Relaxed structures: amorphous SiO2/HfO2 with an oxide layer of 75% Ag and 25% Sc

Each slab has the added oxide between SiO2 below and HfO2 above. Learned potentials melted, quenched and relaxed it. DFT then relaxed only its middle, for up to 12 steps.

A slab (Ag6Hf24O102Sc2Si24), relaxed in r2SCAN:
158
Lattice="10.5 0 0 0 10.5 0 0 0 29" pbc="T T F"
O 0.461 9.756 5.43
O 0.655 1.933 5.536
O 9.621 7.134 5.625
O 3.019 0.403 5.863
O 9.746 4.379 5.929
Si 1.363 0.512 6.04
Si 9.87 8.713 6.124
O 8.379 9.39 6.114
Si 10.28 2.947 6.52
O 5.738 10.232 6.543
Si 9.252 5.818 6.573
Si 4.124 10.233 6.92
O 7.651 5.815 6.979
O 3.642 8.702 6.981
O 8.962 2.128 7.058
O 4.944 6.432 7.057
Si 7.14 9.61 7.171
O 2.16 6.698 7.52
O 0.056 8.493 7.577
O 1.25 0.537 7.656
Si 3.674 7.267 7.692
O 0.745 3.134 7.836
Si 6.43 6.566 7.771
O 6.796 8.162 7.834
O 10.139 5.967 7.929
Si 0.728 7.141 8.172
O 7.773 0.113 8.284
O 4.055 0.388 8.414
Si 8.644 1.46 8.51
Si 0.999 1.764 8.693
O 10.064 1.282 9.297
O 6.143 5.999 9.293
O 3.961 7.389 9.287
O 7.827 2.455 9.465
O 2.226 1.732 9.74
Si 3.119 0.332 9.767
O 0.791 7.359 9.762
O 2.087 9.596 9.873
Si 5.278 7.104 10.231
O 6.015 8.551 10.526
Si 1.279 8.519 10.793
Si 7.883 2.082 11.042
O 3.966 0.242 11.127
O 7.336 0.53 11.057
O 0.014 9.301 11.505
Si 6.812 9.558 11.539
O 7.121 3.353 11.676
O 4.867 6.467 11.665
O 9.356 2.114 11.755
O 2.146 7.754 11.899
O 8.024 8.644 12.095
Ag 3.018 3.063 12.152
Ag 1.485 5.77 12.257
Si 4.627 0.696 12.548
O 0.99 3.71 12.472
O 4.953 2.221 12.552
Si 9.467 9.073 12.735
O 5.801 10.023 12.754
Si 10.113 3.016 12.88
Si 7.47 4.067 13.072
O 9.095 4.293 13.183
O 6.677 5.467 13.221
Si 5.161 6.083 13.217
O 9.023 10.438 13.548
Ag 2.373 9.049 13.62
O 4.029 5.016 13.741
O 10.058 8.061 13.812
O 3.705 0.367 13.901
O 10.309 2.069 14.225
O 7.146 3.091 14.28
O 5.181 7.275 14.324
Si 9.506 0.784 14.845
O 3.175 2.765 14.945
Ag 0.388 5.154 14.871
Ag 6.462 9.757 14.996
Si 3.743 4.264 15.188
Ag 7.33 7.015 15.235
Si 3.655 1.252 15.308
O 2.056 7.999 15.571
Sc 0.102 8.112 15.732
O 8.313 1.319 15.835
O 5.189 1.365 15.948
Sc 3.969 7.841 15.927
O 10.15 10.227 15.936
O 5.11 4.208 16.03
O 2.569 5.074 15.978
O 9.342 6.438 15.964
Hf 6.657 2.941 16.124
O 2.527 0.512 16.184
O 5.015 9.314 16.729
O 7.76 4.145 17.336
O 0.281 1.905 17.726
O 3.672 6.909 17.692
O 0.513 7.205 17.719
Hf 9.011 0.695 17.784
O 0.231 4.631 17.798
Hf 1.983 5.698 17.837
O 7.329 6.958 17.771
O 7.052 1.775 17.854
Hf 8.934 5.735 17.866
Hf 5.584 0.298 18.032
Hf 1.84 0.563 18.078
O 3.8 1.353 18.195
O 7.609 9.803 18.237
O 10.446 9.958 18.578
O 2.357 9.314 19
O 5.498 4.05 19.137
O 2.348 4.136 19.059
Hf 0.244 3.187 19.288
Hf 7.141 8.102 19.304
Hf 3.948 2.909 19.449
Hf 7.274 3.186 19.371
Hf 3.9 7.962 19.382
Hf 0.502 8.253 19.39
O 5.353 9.356 19.399
O 8.975 4.354 19.597
O 9.03 1.743 19.656
O 9.111 7.231 19.697
O 1.885 1.702 19.832
O 2.059 6.836 19.82
O 5.644 1.599 19.911
O 5.564 6.892 19.907
O 0.308 2.839 21.487
O 3.805 2.84 21.484
O 7.307 2.841 21.485
O 0.311 8.092 21.481
O 3.808 8.09 21.482
O 7.311 8.092 21.481
O 0.307 0.312 21.681
O 3.807 0.313 21.677
O 7.31 0.315 21.679
O 0.305 5.563 21.681
O 3.808 5.564 21.68
O 7.306 5.563 21.679
Hf 2.057 1.427 21.969
Hf 5.558 1.428 21.966
Hf 9.059 1.429 21.97
Hf 2.057 6.677 21.965
Hf 5.557 6.679 21.966
Hf 9.055 6.677 21.967
Hf 0.306 4.091 23.071
Hf 3.807 4.091 23.069
Hf 7.305 4.091 23.069
Hf 0.307 9.339 23.068
Hf 3.807 9.341 23.067
Hf 7.308 9.342 23.067
O 2.057 2.795 23.442
O 5.557 2.795 23.439
O 9.058 2.796 23.442
O 2.057 8.046 23.436
O 5.56 8.047 23.437
O 9.058 8.046 23.438
O 2.057 5.237 23.492
O 5.557 5.237 23.494
O 9.053 5.237 23.495
O 2.058 10.487 23.494
O 5.557 10.487 23.491
O 9.057 10.488 23.496

A slab (Ag6Hf24O102Sc2Si24), relaxed in r2SCAN:
158
Lattice="10.5 0 0 0 10.5 0 0 0 29" pbc="T T F"
O 3.448 8.718 5.446
O 0.634 7.739 5.601
O 6.03 9.548 5.576
O 8.596 8.468 5.934
O 4.009 0.845 6.043
O 7.993 0.663 6.207
Si 2.166 7.961 6.172
Si 4.506 9.771 6.157
O 9.42 3.087 6.326
Si 7.485 9.611 6.349
O 9.349 5.873 6.418
O 2.666 6.396 6.398
O 3.148 3.468 6.51
Si 9.773 7.464 6.49
O 10.472 0.589 6.592
Si 9.185 1.55 6.886
Si 3.411 1.947 7.105
Si 9.834 4.478 7.131
Si 2.521 4.906 7.106
O 0.948 4.583 7.28
O 1.863 9.152 7.286
Si 1.078 0.036 7.648
O 2.069 1.305 7.763
O 4.611 9.432 7.755
O 7.209 9.273 7.912
O 10.144 7.732 8.067
O 4.399 2.02 8.402
O 8.902 1.745 8.486
O 3.348 5.159 8.463
O 9.188 4.302 8.62
Si 5.838 8.989 8.71
O 0.243 10.16 8.988
O 5.655 7.423 9.098
Si 8.685 3.01 9.445
Si 10.175 8.608 9.443
Si 4.608 1.169 9.818
O 7.179 3.457 9.801
O 5.43 10.215 9.781
O 8.548 8.263 9.922
Si 3.443 4.995 10.063
Si 7.123 7.473 10.268
O 0.899 8.128 10.42
O 4.997 4.857 10.518
O 7.434 5.934 10.482
O 3.18 1.19 10.631
O 2.63 3.718 10.63
O 2.752 6.295 10.666
O 9.428 2.538 10.786
Si 6.556 4.597 10.75
O 5.618 1.901 10.904
Si 2.147 7.611 11.377
O 6.261 8.147 11.481
O 3.514 8.565 11.532
O 7.575 0.121 11.611
Si 2.635 2.408 11.608
Si 6.258 0.945 12.041
O 1.09 2.197 12.133
Si 9.994 2.076 12.223
Si 4.952 8.824 12.21
O 6.869 4.302 12.323
O 9.264 8.549 12.371
O 5.121 10.412 12.506
Si 8.554 9.9 12.738
O 9.638 0.648 12.903
O 3.481 2.642 12.946
O 1.677 7.287 12.863
O 9.19 3.166 13.191
O 6.764 1.883 13.338
Si 7.577 3.348 13.386
Ag 1.406 5.283 13.408
O 5.163 8.296 13.767
O 7.58 9.595 14.046
Ag 10.019 7.693 14.083
Ag 4.652 6.304 14.603
Si 6.265 9.04 14.846
Sc 3.013 2.69 14.869
O 7.306 3.69 14.933
Ag 1.584 9.269 15.026
O 1.382 3.96 15.106
O 2.571 0.772 15.41
O 5.704 10.47 15.43
O 3.882 4.584 15.584
Ag 9.992 2.94 15.737
Hf 6.73 1.826 15.77
Ag 7.582 5.935 15.76
O 0.515 7.199 15.821
O 6.38 7.891 15.955
Sc 1.927 5.621 16.147
O 4.662 2.165 16.163
O 8.466 1.091 16.368
O 3.587 8.645 16.524
Hf 3.936 0.13 16.704
O 6.574 2.906 17.449
Hf 4.736 4.065 17.409
O 5.904 5.796 17.627
O 0.72 9.416 17.613
O 0.425 2.1 17.681
O 3.389 5.855 17.74
Hf 10.133 7.541 17.664
O 0.791 5.792 17.771
Hf 4.815 7.635 17.805
Hf 9.779 0.434 17.86
O 8.542 6.442 17.913
O 5.521 9.578 17.939
O 8.703 9.102 18.135
O 3.232 3.279 18.343
O 2.985 0.483 18.483
Hf 1.704 2.364 19.145
O 8.41 0.888 19.204
Hf 7.236 5.694 19.218
O 3.284 7.869 19.247
Hf 1.967 9.428 19.237
Hf 7.025 9.649 19.23
Hf 7.229 2.536 19.342
Hf 2.024 5.964 19.273
O 8.393 4.1 19.435
O 0.663 7.614 19.602
O 6.21 7.664 19.591
O 0.652 0.549 19.746
O 5.781 4.145 19.67
O 5.971 0.804 19.809
O 1.065 4.183 19.788
O 1.871 2.435 21.375
O 7.121 2.424 21.376
O 1.873 5.923 21.37
O 7.123 5.927 21.373
O 1.873 9.426 21.374
O 7.124 9.421 21.375
O 4.596 2.424 21.569
O 9.844 2.429 21.566
O 4.598 5.924 21.566
O 9.847 5.927 21.563
O 4.597 9.423 21.566
O 9.849 9.429 21.569
Hf 0.461 0.68 21.859
Hf 5.712 0.673 21.86
Hf 0.464 4.178 21.856
Hf 5.713 4.175 21.859
Hf 0.464 7.675 21.854
Hf 5.716 7.673 21.859
Hf 3.127 2.426 22.957
Hf 8.378 2.426 22.959
Hf 3.128 5.923 22.955
Hf 8.381 5.924 22.956
Hf 3.129 9.423 22.957
Hf 8.379 9.424 22.958
O 1.835 0.681 23.328
O 7.084 0.675 23.329
O 1.836 4.181 23.332
O 7.087 4.178 23.329
O 1.837 7.675 23.326
O 7.088 7.676 23.333
O 4.275 0.672 23.382
O 9.525 0.677 23.384
O 4.278 4.174 23.383
O 9.528 4.176 23.382
O 4.277 7.673 23.383
O 9.529 7.674 23.379

A slab (Ag6Hf24O102Sc2Si24), relaxed in r2SCAN:
158
Lattice="10.5 0 0 0 10.5 0 0 0 29" pbc="T T F"
O 0.962 0.732 5.521
O 6.463 9.793 5.468
O 8.982 10.395 5.528
O 3.79 0.089 5.749
O 8.366 7.775 5.705
O 9.45 2.54 5.769
O 7.145 3.904 5.848
Si 7.912 9.303 6.046
Si 9.97 1.032 6.129
O 9.337 5.275 6.078
O 4.889 5.607 6.152
O 4.597 8.189 6.196
Si 5.062 9.721 6.306
Si 2.286 0.317 6.385
O 4.737 3.018 6.392
Si 8.681 3.822 6.416
Si 5.747 4.28 6.583
Si 9.066 6.73 6.76
Si 4.341 6.861 7.057
O 0.046 7.358 7.09
O 1.889 9.407 7.097
O 2.49 1.681 7.259
O 2.732 6.909 7.402
Si 3.699 2.698 7.581
O 9.979 0.842 7.745
Si 1.471 7.931 7.654
O 7.829 9.237 7.68
O 5.452 10.163 7.845
O 8.748 3.639 8.036
O 8.011 6.479 8.02
O 3.157 4.156 8.122
O 6.177 4.528 8.134
O 5.326 6.929 8.366
Si 6.609 5.971 8.741
Si 6.807 9.943 8.735
O 4.516 2.015 8.8
O 0.675 4.201 8.76
O 1.27 8.168 9.234
O 7.74 0.681 9.34
Si 9.417 0.845 9.27
Si 9.7 3.827 9.346
Si 2.145 3.942 9.432
O 2.332 2.339 9.973
O 9.647 2.3 9.999
O 6.267 9.08 9.964
O 10.098 10.121 10.083
Si 3.869 1.782 10.258
O 7.017 6.128 10.276
Si 0.304 8.668 10.42
O 9.208 4.935 10.458
O 9.59 7.567 10.507
O 2.349 4.895 10.661
O 4.417 0.319 10.767
Si 8.531 6.395 10.908
Si 5.178 9.412 11.136
O 3.95 8.393 11.291
Ag 7.084 1.984 11.407
O 4.429 2.758 11.39
O 1.287 8.861 11.71
O 7.964 6.97 12.34
Si 2.703 8.282 12.362
O 6.237 9.323 12.403
Sc 2.086 4.981 12.597
O 2.548 6.787 12.794
Si 4.503 2.689 13.042
O 0.154 5.189 13.09
O 6.126 2.759 13.235
Si 7.066 8.092 13.175
Ag 6.319 5.025 13.282
O 3.677 4.015 13.501
O 3.74 1.409 13.686
O 3.205 9.088 13.716
O 5.829 7.218 13.816
O 7.991 8.71 14.333
Si 10.218 5.187 14.631
O 8.604 5.487 14.875
Hf 2.893 0.209 15.058
Ag 7.096 0.316 15.217
Hf 4.606 8.027 15.24
O 0.432 3.858 15.262
O 3.374 6.525 15.413
Ag 7.499 3.852 15.521
Ag 4.547 4.508 15.499
O 0.211 6.533 15.483
O 4.531 10.023 15.874
Sc 8.302 7.311 15.95
O 1.598 9.172 15.999
O 6.298 2.295 16.124
O 1.889 1.429 16.228
O 6.31 8.15 16.352
Hf 1.8 6.854 16.57
Hf 0.749 2.978 17.05
O 9.322 8.536 17.216
O 3.873 8.068 17.443
O 9.611 4.023 17.485
O 2.006 5.027 17.503
Hf 0.463 9.773 17.528
O 10.086 1.173 17.586
Si 5.792 2.551 17.638
O 4.782 3.906 17.648
O 7.904 6.247 17.769
Hf 5.683 9.593 17.82
O 7.289 0.236 17.868
O 4.835 1.221 17.944
Ag 5.659 6.183 17.88
O 1.233 7.78 18.306
O 7.079 2.873 18.642
O 1.995 2.732 18.719
O 1.917 10.145 18.877
Hf 8.612 1.163 19.033
Hf 3.268 4.412 19.021
Hf 8.539 4.558 18.957
O 6.652 8.356 19.018
Hf 8.539 7.934 19.065
Hf 3.223 1.176 19.203
Hf 2.972 8.228 19.193
O 9.508 9.812 19.539
O 3.887 6.306 19.567
O 4.35 9.787 19.575
O 9.506 2.849 19.72
O 9.498 6.241 19.699
O 4.29 2.83 19.792
O 3.08 1.056 21.293
O 8.333 1.062 21.279
O 3.081 4.546 21.3
O 8.333 4.558 21.279
O 3.083 8.044 21.293
O 8.335 8.056 21.277
O 0.358 1.058 21.489
O 5.604 1.058 21.477
O 0.359 4.556 21.492
O 5.606 4.556 21.483
O 0.361 8.059 21.484
O 5.607 8.054 21.473
Hf 4.486 2.806 21.779
Hf 9.742 2.808 21.771
Hf 4.488 6.304 21.778
Hf 9.744 6.308 21.767
Hf 4.49 9.804 21.77
Hf 9.745 9.808 21.768
Hf 1.826 1.054 22.88
Hf 7.074 1.059 22.862
Hf 1.824 4.553 22.884
Hf 7.077 4.559 22.864
Hf 1.825 8.053 22.878
Hf 7.077 8.057 22.859
O 8.364 2.812 23.236
O 8.365 6.312 23.231
O 3.117 9.799 23.241
O 8.364 9.809 23.229
O 0.674 2.805 23.308
O 3.117 2.798 23.257
O 5.925 2.808 23.298
O 0.673 6.308 23.304
O 3.116 6.303 23.252
O 5.926 6.311 23.298
O 0.674 9.806 23.305
O 5.926 9.808 23.292

A slab (Ag6Hf24O102Sc2Si24), relaxed in r2SCAN:
158
Lattice="10.5 0 0 0 10.5 0 0 0 29" pbc="T T F"
O 3.967 4.629 5.41
O 3.258 1.998 5.645
O 1.226 3.705 5.701
O 4.621 7.228 5.743
Si 2.859 3.557 6.005
O 6.643 5.344 6.073
Si 5.016 5.669 6.157
O 6.356 9.007 6.407
O 9.648 1.973 6.473
O 9.304 4.615 6.453
O 8.404 7.239 6.511
O 3.869 9.921 6.462
O 8.76 9.915 6.634
Si 10.417 3.417 6.684
Si 4.815 8.59 6.677
Si 8.084 5.656 6.838
Si 3.644 0.997 6.892
Si 7.81 8.662 7.039
Si 8.967 0.831 7.422
O 5.014 1.647 7.48
O 2.965 3.715 7.616
O 4.716 5.544 7.735
O 2.458 1.23 8.034
O 7.546 1.38 7.98
O 0.539 3.223 8.202
O 4.599 8.04 8.206
O 2.336 6.853 8.39
O 8.011 5.58 8.466
Si 6.07 1.26 8.627
Si 2.073 2.758 8.568
Si 3.93 6.607 8.632
O 9.85 0.458 8.716
O 7.625 8.585 8.672
O 5.637 10.237 8.996
O 10.43 6.488 9.19
O 0.984 8.976 9.282
Si 1.223 7.389 9.431
Si 9.011 5.93 9.724
Si 6.436 9.057 9.732
Si 0.169 10.213 9.912
O 6.047 2.111 9.993
O 2.438 3 10.083
O 3.941 5.939 10.109
O 5.365 8.114 10.504
O 8.415 7.128 10.643
O 9.277 4.698 10.736
O 0.969 0.741 10.88
O 1.712 7.096 10.946
O 7.331 9.517 11.022
O 9.814 9.441 11.066
Si 2.955 6.172 11.386
Si 8.56 8.523 11.428
Si 6.021 2.736 11.514
O 6.925 4.092 11.52
Si 2.919 3.297 11.587
O 4.496 3.222 11.744
O 2.445 4.785 12.012
Si 8.444 4.285 12.087
Si 5.181 7.808 12.088
Ag 8.697 0.82 12.31
Si 1.547 0.781 12.436
O 3.828 7.001 12.439
O 6.379 6.836 12.486
O 2.646 10.087 12.522
O 2.25 2.24 12.588
O 6.498 1.808 12.725
O 8.922 3.034 12.94
O 8.583 8.168 13.002
O 5.102 9.158 12.967
O 8.489 5.524 13.182
Si 7.656 6.879 13.464
O 0.513 0.67 13.668
Si 3.739 9.721 13.693
O 4.133 0.583 14.433
Sc 7.545 2.389 14.494
O 3.183 8.6 14.712
O 8.492 0.715 14.81
O 7.193 7.063 14.969
Ag 4.979 7.276 15.348
Ag 1.261 9.129 15.309
Ag 7.209 9.412 15.26
Hf 10.319 1.312 15.548
Hf 3.899 2.141 15.569
O 5.794 2.928 15.555
O 1.883 2.337 15.801
O 9.172 3.001 15.793
Ag 8.831 5.579 15.867
O 10.341 9.997 16.642
O 3.767 3.783 17.048
O 4.335 1.278 17.28
O 7.385 4.505 17.513
O 0.277 4.567 17.515
O 7.852 7.118 17.514
O 3.742 7.272 17.468
O 0.21 1.948 17.605
O 0.402 7.414 17.594
Ag 5.535 8.68 17.579
O 7.512 9.769 17.573
O 7.412 1.991 17.723
Hf 5.751 3.278 17.7
Hf 1.903 3.38 17.732
Hf 9.047 3.359 17.927
Sc 2.149 8.379 17.857
Hf 9.145 8.606 17.87
O 2.185 10.174 18.791
O 5.469 4.885 18.954
Hf 7.413 0.592 19.119
O 2.231 4.962 19.052
Hf 0.352 6.003 19.098
Hf 7.332 6.022 19.062
Hf 4.024 0.724 19.181
Hf 0.444 0.757 19.186
Hf 3.945 6.152 19.15
O 9.324 10.086 19.293
O 2.147 2.19 19.448
O 9.105 4.9 19.351
O 5.605 10.145 19.401
O 5.507 2.23 19.524
O 9.197 2.134 19.617
O 5.683 7.296 19.628
O 2.149 7.443 19.607
O 9.217 7.448 19.615
O 0.406 1.027 21.235
O 3.911 1.028 21.24
O 7.408 1.03 21.238
O 0.409 6.277 21.236
O 3.91 6.278 21.238
O 7.404 6.278 21.24
O 0.41 3.553 21.431
O 3.912 3.555 21.431
O 7.405 3.556 21.433
O 0.409 8.805 21.431
O 3.911 8.804 21.432
O 7.407 8.806 21.43
Hf 2.161 2.439 21.718
Hf 5.658 2.438 21.723
Hf 9.157 2.439 21.72
Hf 2.159 7.69 21.717
Hf 5.659 7.688 21.721
Hf 9.158 7.69 21.72
Hf 0.41 5.025 22.819
Hf 3.911 5.024 22.822
Hf 7.408 5.024 22.824
Hf 0.41 10.277 22.82
Hf 3.911 10.274 22.823
Hf 7.409 10.275 22.822
O 2.155 1.07 23.192
O 5.663 1.069 23.198
O 9.161 1.069 23.195
O 2.162 3.877 23.246
O 9.158 3.875 23.246
O 2.156 6.319 23.189
O 5.659 6.317 23.196
O 9.161 6.316 23.19
O 2.161 9.129 23.244
O 5.66 9.126 23.249
O 9.158 9.127 23.246
O 5.657 3.874 23.253

A slab (Ag6Hf24O102Sc2Si24), relaxed in r2SCAN:
158
Lattice="10.5 0 0 0 10.5 0 0 0 29" pbc="T T F"
O 2.502 4.258 5.343
O 5.231 5.897 5.565
O 10.445 3.09 5.761
Si 3.899 4.96 5.992
O 7.493 2.953 6.186
O 7.966 6.501 6.221
O 4.702 3.563 6.32
Si 1.437 3.488 6.356
Si 9.06 3.06 6.701
Si 6.396 6.218 6.709
O 0.376 6.528 6.734
O 2.119 2.193 7.02
O 3.147 6.063 6.965
Si 6.14 3.351 7.069
Si 9.309 6.097 7.104
O 9.16 4.525 7.346
O 6.425 4.864 7.646
O 5.918 7.503 7.564
O 9.197 1.808 7.735
O 1.319 4.409 7.716
Si 1.668 5.991 7.655
O 5.834 2.175 8.139
O 5.696 10.062 8.303
O 3.481 0.656 8.384
Si 2.323 1.757 8.572
O 9.209 6.753 8.553
Si 6.169 8.598 8.724
Si 5.029 0.92 8.803
O 7.749 8.847 8.915
O 0.892 1.212 9.094
O 1.892 6.64 9.135
Si 9.854 1.72 9.217
Si 8.825 7.865 9.601
O 2.928 2.738 9.726
O 10.232 8.61 9.876
O 5.524 7.977 10.026
O 9.504 2.996 10.139
O 9.426 0.485 10.243
O 5.093 1.367 10.366
Si 1.46 6.404 10.719
Si 10.498 9.906 10.799
O 1.579 10.261 10.855
Si 3.949 2.372 10.958
O 10.454 5.892 10.991
O 8.257 7.14 10.965
O 2.377 5.172 11.174
O 4.512 3.772 11.536
Si 5.004 8.07 11.541
O 3.947 9.32 11.466
Si 9.443 3.115 11.784
Si 9.097 6.047 11.843
O 4.42 6.579 11.808
O 1.648 7.626 11.798
Si 2.804 10.346 11.91
O 8.493 4.509 12.002
Si 3.735 5.14 12.019
O 3.254 1.401 12.092
O 0.374 3.165 12.44
O 10.247 9.379 12.35
O 8.512 1.957 12.512
O 6.098 8.445 12.622
Si 1.075 8.595 12.998
O 2.187 9.772 13.309
O 9.063 6.447 13.422
Ag 8.181 8.884 13.437
O 3.344 4.895 13.582
O 5.859 5.289 13.879
Si 8.296 1.815 14.118
Ag 0.869 4.221 14.181
Sc 7.768 4.883 14.198
Ag 5.572 9.695 14.204
O 6.688 1.695 14.428
O 0.741 7.896 14.363
Si 4.565 4.638 14.641
O 8.77 3.22 14.799
O 8.978 0.557 14.871
O 4.669 2.998 14.886
Ag 6.235 7.212 15.222
Ag 3.179 1.421 15.253
Ag 0.475 1.728 15.436
Hf 9.99 6.962 15.594
Si 6.107 2.389 15.818
O 8.527 8.488 15.784
O 8.452 5.633 15.908
O 6.561 3.969 16.014
O 0.726 5.37 15.969
O 4.243 5.37 16.045
O 5.927 10.214 16.172
Hf 8.063 10.211 16.621
O 7.501 1.901 16.925
O 2.312 0.679 17.081
O 5.186 2.168 17.194
Hf 8.353 3.986 17.182
O 10.137 2.841 17.348
O 0.116 7.881 17.308
O 6.144 7.711 17.398
Hf 4.799 4.251 17.628
O 3.106 8.567 17.641
O 9.813 0.045 17.738
O 2.913 3.435 17.65
Sc 1.075 4.333 17.675
Hf 5.052 9.389 17.807
Hf 1.251 9.621 17.877
O 9.571 5.191 18.321
O 6.817 4.822 18.354
O 6.99 10.261 18.464
Hf 6.387 1.606 18.933
Hf 2.975 1.772 18.895
O 4.489 5.751 18.901
O 1.529 5.855 18.879
O 4.536 0.427 19.027
Hf 10.136 1.68 19.026
Hf 6.478 6.714 19.043
Hf 10.145 6.901 19.048
Hf 3.038 7.106 19.09
O 1.336 0.446 19.359
O 8.259 2.553 19.4
O 8.281 7.66 19.431
O 1.187 2.956 19.497
O 4.778 2.955 19.505
O 4.892 8.17 19.569
O 1.257 8.304 19.551
O 3.015 1.714 21.162
O 6.517 1.717 21.16
O 10.017 1.714 21.161
O 3.016 6.965 21.164
O 6.52 6.966 21.163
O 10.018 6.965 21.163
O 3.022 4.241 21.358
O 6.522 4.243 21.355
O 10.023 4.242 21.358
O 3.021 9.49 21.358
O 6.521 9.492 21.355
O 10.021 9.49 21.357
Hf 1.271 3.126 21.647
Hf 4.772 3.128 21.645
Hf 8.272 3.128 21.645
Hf 1.27 8.377 21.649
Hf 4.771 8.378 21.647
Hf 8.271 8.378 21.648
Hf 3.022 0.464 22.746
Hf 6.522 0.464 22.744
Hf 10.021 0.463 22.745
Hf 3.023 5.711 22.748
Hf 6.523 5.712 22.747
Hf 10.023 5.713 22.748
O 1.268 1.756 23.12
O 4.769 1.758 23.116
O 8.268 1.758 23.117
O 1.268 7.006 23.123
O 4.769 7.007 23.119
O 8.271 7.007 23.121
O 1.274 4.564 23.172
O 4.774 4.566 23.171
O 8.273 4.566 23.171
O 1.272 9.815 23.172
O 4.773 9.816 23.17
O 8.271 9.816 23.171

A slab (Ag6Hf24O102Sc2Si24), relaxed in r2SCAN:
158
Lattice="10.5 0 0 0 10.5 0 0 0 28" pbc="T T F"
O 4.016 4.548 5.114
O 1.372 5.433 5.233
O 9.2 5.596 5.186
O 5.059 8.904 5.194
O 6.581 5.103 5.32
O 3.246 7.139 5.293
O 7.426 7.683 5.359
O 7.062 10.428 5.432
O 5.934 2.507 5.477
O 8.515 2.015 5.581
O 2.529 9.743 5.572
Si 2.9 5.617 5.701
O 0.161 3.307 5.753
Si 5.436 4.038 5.785
Si 7.759 6.128 5.768
O 0.315 0.647 5.883
Si 0.003 4.905 5.907
Si 3.629 8.592 5.865
Si 6.535 8.962 5.86
Si 7.073 1.446 6.011
Si 9.963 1.967 6.283
Si 1.467 10.311 6.656
O 2.956 5.472 7.326
O 5.168 4.098 7.4
O 7.894 6.068 7.379
O 0.84 8.974 7.375
O 10.377 5.223 7.506
O 3.792 8.636 7.501
O 6.391 8.9 7.499
O 7.075 1.338 7.63
O 2.117 0.875 7.73
O 9.82 1.981 7.903
O 5.305 6.587 7.86
Si 4.356 5.309 8.125
O 4.625 1.343 8.209
Si 5.158 8.145 8.242
Si 9.157 5.873 8.358
Si 3.193 1.087 8.939
Si 6.109 1.599 8.948
O 9.699 7.395 8.872
Si 0.258 8.675 8.87
Si 9.721 1.281 9.334
O 10.069 10.167 9.374
O 8.936 4.785 9.597
O 8.244 2.009 9.742
O 5.903 3.016 9.741
O 4.096 4.983 9.656
O 1.584 8.251 9.734
O 4.596 8.2 9.775
O 3.151 10.292 9.883
O 2.852 2.231 10.04
O 6.314 0.448 10.135
O 10.463 2.431 10.273
Si 3.07 8.761 10.28
Si 9.065 3.334 10.365
Si 5.163 4.174 10.611
O 6.16 5.268 11.172
Si 6.778 0.512 11.699
Si 3.023 2.404 11.672
O 4.193 3.579 11.784
O 3.098 8.399 11.834
O 8.581 3.481 11.905
Ag 5.497 7.702 12.136
O 8.376 0.778 12.15
O 1.647 2.997 12.294
Ag 2.814 6.386 12.317
O 6.395 1.984 12.48
O 3.533 1.176 12.554
Ag 7.521 5.753 12.596
O 6.045 9.915 12.597
Si 8.018 2.258 12.862
Si 1.345 3.756 13.692
O 0.02 4.683 13.664
Ag 5.397 4.32 13.83
O 2.545 4.897 13.777
Sc 4.962 0.73 13.886
Ag 2.614 9.334 13.855
O 8.42 6.668 14.23
O 8.254 2.597 14.385
Ag 6.368 7.024 14.703
O 1.323 2.8 14.98
O 4.314 7.503 14.953
Hf 9.961 5.929 15.101
O 5.512 2.13 15.208
O 4.191 10.126 15.244
O 1.089 7.185 15.329
Hf 3.011 6.067 15.382
O 4.296 4.642 15.831
Sc 8.153 2.885 16.369
O 6.418 9.449 16.523
O 9.588 4.454 16.56
O 1.833 4.871 16.671
Hf 4.507 8.768 16.67
O 9.783 1.828 16.774
Hf 4.768 2.931 16.775
O 9.411 7.032 16.811
O 2.297 9.625 16.815
Hf 0.997 2.969 16.974
O 6.539 3.96 17.02
O 9.567 9.483 17.112
O 2.905 2.135 17.229
O 5.971 7.059 17.233
Hf 0.79 8.304 17.183
O 3.103 7.115 17.282
Hf 7.762 8.291 17.369
O 5.255 1.335 18.194
Hf 2.656 0.364 18.35
Hf 9.726 0.566 18.361
O 7.825 1.554 18.412
Hf 6.307 5.449 18.38
Hf 2.461 5.616 18.428
Hf 9.561 5.621 18.404
O 0.941 1.568 18.578
O 0.797 6.858 18.584
O 4.369 4.597 18.747
O 4.224 9.484 18.744
Si 6.55 0.627 18.817
O 0.804 4.272 18.84
O 7.915 6.855 18.808
O 8.024 4.354 18.931
O 0.903 9.597 18.902
O 7.512 9.7 18.889
O 2.631 0.279 20.515
O 6.134 0.278 20.513
O 9.63 0.279 20.518
O 2.632 5.527 20.504
O 6.134 5.528 20.503
O 9.632 5.527 20.502
O 2.632 2.998 20.703
O 6.129 2.999 20.704
O 9.63 3 20.704
O 2.632 8.253 20.708
O 6.131 8.252 20.707
O 9.632 8.252 20.708
Hf 0.882 4.113 20.985
Hf 4.381 4.112 20.987
Hf 7.88 4.114 20.985
Hf 0.882 9.367 21
Hf 4.382 9.365 20.998
Hf 7.881 9.366 20.999
Hf 2.631 1.53 22.098
Hf 6.131 1.528 22.097
Hf 9.63 1.531 22.099
Hf 2.631 6.775 22.09
Hf 6.131 6.775 22.09
Hf 9.631 6.774 22.09
O 0.882 0.233 22.475
O 4.385 0.231 22.472
O 7.879 0.233 22.474
O 0.881 2.675 22.515
O 4.38 2.673 22.518
O 7.879 2.675 22.516
O 0.881 5.479 22.46
O 4.382 5.479 22.46
O 7.884 5.48 22.46
O 0.881 7.919 22.519
O 4.38 7.919 22.52
O 7.879 7.92 22.518
